Relaxed structures: Im-3m Li(110) on Pm-3m ErMg(110)

9 cells of Li(110) on 4 of ErMg(110), with [1-11] along [1-12]; the film is strained by +1.7% and +1.7% in the plane and −1.3% along its normal. The learned potential PET-MAD placed the film on the substrate, for up to three pairs of terminations. DFT then relaxed up to 6 Å on each side of the interface, with the rest of the substrate held and the rest of the film rigid, and the same atoms of each slab alone.

The interface (Er20Li45Mg20), relaxed in r2SCAN+rVV10:
85
Lattice="7.497 5.3012 0 -7.497 5.3012 0 0 0 36" pbc="T T F"
Mg -1.876 2.641 6.552
Mg 1.873 2.641 6.552
Mg -1.876 7.942 6.552
Mg 1.873 7.942 6.552
Er -3.749 5.29 6.706
Er -0.001 5.29 6.706
Er 3.748 5.29 6.706
Er -0.001 10.592 6.706
Er -0.005 2.649 9.241
Er 3.744 2.649 9.241
Er -0.005 7.95 9.241
Er 3.744 7.95 9.241
Mg -5.622 5.301 9.325
Mg -1.874 5.301 9.325
Mg 1.875 5.301 9.325
Mg 5.623 5.301 9.325
Er 0 0 11.975
Mg -1.874 2.651 11.975
Mg 1.874 2.651 11.975
Er -3.749 5.301 11.975
Er 0 5.301 11.975
Er 3.749 5.301 11.975
Mg -1.874 7.952 11.975
Mg 1.874 7.952 11.975
Er -3.736 2.656 14.626
Er -0.001 2.655 14.65
Er 3.749 2.652 14.65
Mg -5.639 5.296 14.588
Mg -1.876 5.303 14.596
Mg 1.891 5.311 14.589
Mg 5.624 5.304 14.577
Er -0.015 7.951 14.625
Er 0.03 5.292 17.148
Er -3.782 5.321 17.155
Er 3.788 5.301 17.189
Er 7.464 5.32 17.19
Mg 1.869 7.955 17.215
Mg -1.9 2.715 17.32
Mg 1.881 2.66 17.288
Mg -1.85 7.904 17.32
Li 0.181 3.008 19.707
Li -4.246 3.235 19.72
Li 0.398 7.371 19.7
Li -3.901 7.618 19.714
Li -1.889 5.273 19.908
Li 2.36 5.143 19.992
Li -6.114 5.512 20.007
Li 5.299 6.663 19.973
Li -1.556 9.337 19.968
Li -0.583 0.793 22.34
Li 1.858 2.638 22.278
Li -1.584 3.611 22.307
Li 4.283 4.486 22.33
Li -4.378 5.132 22.264
Li 0.731 5.525 22.284
Li -2.053 7.043 22.281
Li 0.518 8.713 22.332
Li 3.352 7.238 22.368
Li 0.22 3.222 24.73
Li -3.112 4.4 24.73
Li 2.719 4.989 24.73
Li -6.445 5.578 24.73
Li -0.614 6.167 24.73
Li 5.218 6.756 24.73
Li -3.946 7.346 24.73
Li 1.885 7.934 24.73
Li -1.447 9.113 24.73
Li -0.619 0.857 27.124
Li 1.88 2.624 27.124
Li -1.452 3.802 27.124
Li 4.38 4.391 27.124
Li -4.784 4.98 27.124
Li 1.047 5.569 27.124
Li -2.285 6.747 27.124
Li 3.546 7.336 27.124
Li 0.214 8.514 27.124
Li 0.21 3.221 29.466
Li -3.122 4.399 29.466
Li 2.709 4.988 29.466
Li -6.454 5.577 29.466
Li -0.623 6.166 29.466
Li 5.208 6.755 29.466
Li -3.955 7.344 29.466
Li 1.876 7.933 29.466
Li -1.456 9.111 29.466

The strained slab of Im-3m Li(110) alone (Li45), relaxed in r2SCAN+rVV10:
45
Lattice="7.497 5.3012 0 -7.497 5.3012 0 0 0 23.04" pbc="T T F"
Li 0.213 3.219 6.786
Li -3.119 4.397 6.786
Li 2.712 4.986 6.786
Li -6.451 5.575 6.786
Li -0.62 6.164 6.786
Li 5.211 6.753 6.786
Li -3.952 7.342 6.786
Li 1.879 7.931 6.786
Li -1.453 9.109 6.786
Li -0.614 0.857 9.127
Li 1.885 2.624 9.127
Li -1.447 3.803 9.127
Li 4.384 4.391 9.127
Li -4.779 4.981 9.127
Li 1.052 5.57 9.127
Li -2.28 6.748 9.127
Li 3.551 7.337 9.127
Li 0.219 8.515 9.127
Li 0.223 3.219 11.517
Li -3.109 4.397 11.517
Li 2.722 4.986 11.517
Li -6.441 5.575 11.517
Li -0.61 6.164 11.517
Li 5.221 6.753 11.517
Li -3.942 7.342 11.517
Li 1.889 7.931 11.517
Li -1.443 9.109 11.517
Li -0.615 0.854 13.911
Li 1.884 2.621 13.911
Li -1.448 3.799 13.911
Li 4.383 4.388 13.911
Li -4.78 4.977 13.911
Li 1.051 5.566 13.911
Li -2.281 6.744 13.911
Li 3.55 7.333 13.911
Li 0.218 8.511 13.911
Li 0.213 3.218 16.254
Li -3.119 4.396 16.254
Li 2.712 4.985 16.254
Li -6.451 5.574 16.254
Li -0.62 6.163 16.254
Li 5.211 6.752 16.254
Li -3.952 7.341 16.254
Li 1.879 7.93 16.254
Li -1.453 9.108 16.254
